Relaxed structures: amorphous Fe68Co19Sc13

A learned potential made each cell by melting and quenching, and DFT then relaxed it at 0 K.

A cell of the glass, with its volume free (19 Co, 68 Fe and 13 Sc atoms), relaxed in r2SCAN:
100
Lattice="10.9434 0 0 0 10.9434 0 0 0 10.9434" pbc="T T T"
Sc 2.302 4.289 0.059
Fe 0.016 5.774 0.122
Fe 9.061 7.24 0.197
Sc 3.289 1.396 0.358
Fe 5.897 2.12 0.363
Fe 8.204 2.644 0.433
Fe 10.532 3.52 0.411
Sc 0.859 8.032 0.707
Co 5.58 9.071 0.907
Fe 10.063 1.104 1
Fe 4.793 4.417 1.023
Fe 9.618 9.525 1.045
Fe 7.544 0.103 1.079
Fe 8.777 5.02 1.168
Fe 6.83 6.39 1.485
Fe 1.119 2.305 1.781
Fe 5.145 0.188 1.93
Fe 2.803 6.264 1.973
Co 0.986 10.45 1.978
Co 6.81 3.896 2.053
Co 4.799 7.341 2.175
Fe 7.616 8.643 2.235
Fe 0.63 5.033 2.342
Fe 3.14 9.242 2.352
Fe 2.906 3.788 2.511
Fe 9.595 6.882 2.508
Fe 4.822 2.524 2.624
Co 7.01 1.581 2.752
Co 8.954 0.203 2.947
Sc 9.376 3.145 3.02
Fe 2.871 0.931 3.183
Fe 4.898 5.175 3.401
Fe 9.996 9.191 3.497
Fe 0.046 1.072 3.611
Fe 7.795 5.392 3.628
Fe 5.169 9.507 3.649
Sc 1.084 7.568 3.718
Fe 1.221 3.297 4.019
Fe 6.372 7.428 3.951
Co 2.346 5.387 4.33
Fe 3.723 7.464 4.272
Fe 1.192 10.052 4.337
Fe 6.431 3.218 4.391
Fe 5.144 0.992 4.555
Co 8.634 7.428 4.648
Sc 7.528 9.933 4.78
Fe 8.185 1.505 4.943
Fe 3.854 3.256 4.871
Sc 10.483 5.373 5.024
Fe 3.429 10.065 5.148
Fe 1.764 1.391 5.321
Fe 10.485 2.615 5.522
Fe 10.243 0.183 5.751
Fe 8.341 3.751 5.755
Sc 6.33 5.515 5.833
Co 2.314 8.111 6.15
Fe 3.625 5.735 6.192
Fe 4.992 8.067 6.263
Co 5.478 10.428 6.422
Fe 1.875 3.788 6.482
Sc 10.278 8.439 6.532
Fe 7.378 7.935 6.562
Fe 6.363 1.882 6.661
Fe 1.462 10.392 6.732
Co 3.51 1.298 6.763
Co 8.868 6.014 7.01
Fe 8.86 1.761 7.248
Fe 4.649 3.501 7.239
Fe 1.31 6.229 7.163
Co 10.052 4.031 7.387
Fe 0.664 1.897 7.556
Fe 3.621 9.786 7.673
Sc 7.666 10.371 7.933
Fe 7.354 4.003 8.055
Fe 5.332 5.819 8.099
Fe 3.443 7.425 8.181
Fe 10.548 10.85 8.31
Fe 3.085 5.02 8.501
Fe 1.286 8.729 8.585
Fe 4.81 0.953 8.684
Fe 5.564 8.768 8.703
Fe 2.79 2.654 8.75
Fe 10.511 6.596 8.807
Fe 2.189 0.305 8.877
Fe 0.728 4.228 8.946
Sc 7.588 6.862 9.031
Co 7.014 1.964 9.133
Fe 9.589 2.471 9.319
Fe 9.81 8.867 9.504
Co 4.828 3.612 9.643
Co 9.15 4.764 9.639
Co 1.838 6.621 9.721
Co 8.906 0.268 10.047
Fe 0.858 1.903 10.128
Co 6.024 10.853 10.302
Sc 3.4 9.387 10.405
Fe 6.849 4.554 10.501
Sc 4.647 6.615 10.515
Fe 7.51 9.021 10.541
Fe 0.585 10.472 10.563

A cell of the glass, with its volume free (19 Co, 68 Fe and 13 Sc atoms), relaxed in r2SCAN:
100
Lattice="10.935 0 0 0 10.935 0 0 0 10.935" pbc="T T T"
Fe 2.009 6.197 0.042
Fe 4.782 7.068 0.145
Sc 9.797 4.978 0.208
Fe 10.683 0.491 0.386
Sc 5.611 9.636 0.435
Fe 4.408 1.188 0.552
Co 5.447 3.257 0.59
Sc 6.815 5.473 0.643
Fe 3.882 5.082 0.932
Co 9.883 9.229 0.984
Co 7.725 2.942 1.125
Fe 1.456 4.048 1.118
Co 8.401 0.659 1.171
Fe 1.677 1.449 1.358
Fe 10.068 2.704 1.654
Fe 1.516 9.916 1.748
Co 8.78 7.197 1.82
Sc 0.535 7.322 1.751
Fe 7.81 9.468 2.005
Co 3.671 10.725 2.211
Fe 6.178 0.83 2.316
Fe 6.345 7.507 2.274
Sc 3.564 7.869 2.459
Fe 0.003 4.79 2.704
Sc 3.611 2.843 2.782
Co 2.391 5.297 2.945
Sc 10.336 0.319 3.047
Fe 5.112 5.501 2.979
Co 8.203 1.99 3.246
Sc 8.269 5.042 3.227
Fe 1.024 2.689 3.273
Fe 6.135 3.216 3.393
Co 5.744 9.581 3.397
Co 9.751 8.543 3.519
Fe 1.964 0.511 3.876
Fe 1.115 8.919 4.018
Co 4.431 0.769 4.292
Fe 7.618 7.613 4.345
Fe 8.103 10.056 4.308
Fe 9.948 3.43 4.516
Fe 5.155 7.349 4.746
Sc 10.891 6.38 4.826
Fe 2.73 6.835 4.848
Fe 6.586 0.932 4.882
Fe 1.639 4.24 4.938
Fe 3.967 4.709 5.025
Fe 6.348 5.229 5.141
Sc 3.377 9.556 5.146
Fe 7.609 3.208 5.336
Fe 8.968 1.16 5.351
Fe 0.379 1.804 5.538
Fe 10.526 10.106 5.486
Fe 2.819 2.116 5.654
Fe 6.028 9.534 5.773
Fe 5.247 2.83 5.924
Co 9.342 8.057 5.935
Fe 8.65 5.541 6.334
Fe 1.272 8.222 6.429
Co 1.412 0.084 6.655
Fe 0.142 4.444 6.712
Fe 6.697 7.24 6.709
Fe 4.63 0.397 6.762
Fe 8.291 9.949 6.777
Co 2.045 5.928 6.909
Fe 9.277 2.858 7.029
Fe 4.848 5.546 7.118
Fe 3.868 7.749 7.116
Co 9.943 0.643 7.465
Fe 3.065 3.855 7.468
Fe 6.856 4.187 7.462
Sc 7.151 1.264 7.647
Co 10.454 6.572 7.691
Fe 0.724 2.545 7.943
Fe 10.644 9.234 7.925
Fe 2.858 1.306 8.071
Fe 8.442 7.965 8.169
Fe 6.31 9.395 8.247
Fe 2.399 9.71 8.281
Fe 5.119 2.581 8.572
Fe 9.704 4.317 8.691
Fe 1.45 7.469 8.836
Fe 7.895 5.832 8.96
Co 5.925 7.077 8.999
Fe 0.614 0.463 9.085
Fe 1.113 4.899 9.094
Fe 3.435 6.095 9.121
Fe 4.749 0.193 9.2
Co 4.248 8.731 9.205
Fe 5.303 4.74 9.55
Fe 9.277 1.949 9.689
Fe 7.433 3.505 9.72
Sc 8.707 10.158 9.754
Fe 10.009 7.463 10
Sc 3.015 3.087 10.16
Fe 0.412 2.753 10.345
Fe 0.612 9.294 10.285
Fe 2.571 0.011 10.53
Fe 6.678 1.312 10.485
Co 7.708 7.799 10.687
Fe 2.773 8.505 10.927

A cell of the glass, with its volume free (19 Co, 68 Fe and 13 Sc atoms), relaxed in r2SCAN:
100
Lattice="10.9324 0 0 0 10.9324 0 0 0 10.9324" pbc="T T T"
Sc 1.559 9.944 0.079
Sc 5.459 8.533 0.182
Co 4.265 0.189 0.279
Fe 9.709 10.554 0.349
Fe 7.686 4.476 0.425
Co 10.129 3.776 0.459
Co 3.819 2.827 0.627
Sc 5.046 5.303 0.585
Fe 1.613 3.29 0.741
Sc 6.279 2.221 0.764
Fe 0.64 5.63 1.084
Fe 7.425 6.863 1.095
Fe 2.514 7.431 1.401
Sc 10.44 8.093 1.511
Fe 7.924 9.247 1.475
Fe 2.135 0.876 1.726
Fe 10.644 1.635 1.726
Fe 6.066 10.736 1.946
Fe 8.29 0.703 2.017
Fe 9.27 5.482 2.019
Co 2.763 5.062 2.118
Fe 8.643 3.043 2.164
Fe 3.754 9.671 2.337
Co 4.405 1.258 2.586
Fe 6.908 4.847 2.735
Co 10.294 10.438 2.673
Fe 4.786 3.748 2.829
Fe 2.659 2.733 3.023
Sc 0.289 3.924 3.296
Sc 4.961 6.742 3.34
Co 6.138 8.918 3.276
Fe 1.534 9.422 3.42
Fe 0.104 6.397 3.498
Sc 8.251 7.31 3.632
Fe 2.34 7.112 3.828
Fe 0.784 1.353 3.86
Sc 6.75 2.119 3.929
Co 8.665 4.383 4.133
Fe 9.428 1.8 4.222
Fe 2.877 0.395 4.412
Fe 3.165 4.818 4.447
Fe 5.291 10.793 4.375
Sc 8.203 10.182 4.5
Fe 10.484 8.175 4.909
Fe 3.711 8.911 4.868
Co 0.014 10.434 4.942
Fe 4.263 2.328 4.989
Fe 5.582 4.431 5.067
Fe 1.94 2.946 5.386
Fe 1.126 5.464 5.639
Fe 9.614 5.855 5.627
Fe 6.959 6.297 5.657
Co 10.504 3.285 5.846
Fe 6.043 8.816 5.837
Fe 1.689 7.915 6.017
Fe 4.327 6.58 6.078
Co 6.73 0.668 6.394
Co 0.596 1.229 6.355
Fe 8.502 8.05 6.44
Sc 7.992 3.479 6.528
Fe 2.124 10.246 6.504
Fe 9.158 0.905 6.593
Co 4.476 10.867 6.612
Fe 3.645 4.186 6.793
Fe 5.375 2.52 7.11
Fe 10.386 9.668 7.07
Fe 3.006 1.62 7.336
Fe 5.995 5.045 7.471
Fe 10.611 7.224 7.529
Fe 3.842 8.488 7.488
Co 1.39 3.328 7.638
Co 10.383 4.848 7.708
Fe 7.82 9.938 7.74
Fe 8.294 6.062 7.799
Fe 6.265 7.633 7.92
Sc 2.099 6.068 8.029
Fe 10.05 2.545 8.298
Fe 1.51 8.804 8.376
Fe 0.914 0.346 8.471
Fe 7.386 1.511 8.633
Fe 5.643 10.048 8.596
Fe 4.526 6.159 8.899
Fe 3.288 10.475 8.896
Fe 9.457 0.243 8.998
Co 8.312 3.942 9.145
Co 4.88 1.45 9.218
Fe 3.467 3.656 9.233
Fe 5.968 3.681 9.413
Fe 10.249 8.891 9.451
Fe 0.717 4.238 9.68
Fe 6.839 6.122 9.735
Fe 3.249 7.979 9.912
Fe 7.878 8.478 9.878
Co 2.483 1.543 9.977
Sc 9.55 6.154 10.156
Fe 0.988 7.261 10.207
Fe 0.15 1.689 10.354
Fe 7.205 10.803 10.546
Fe 2.632 5.537 10.642
Co 8.727 1.97 10.732
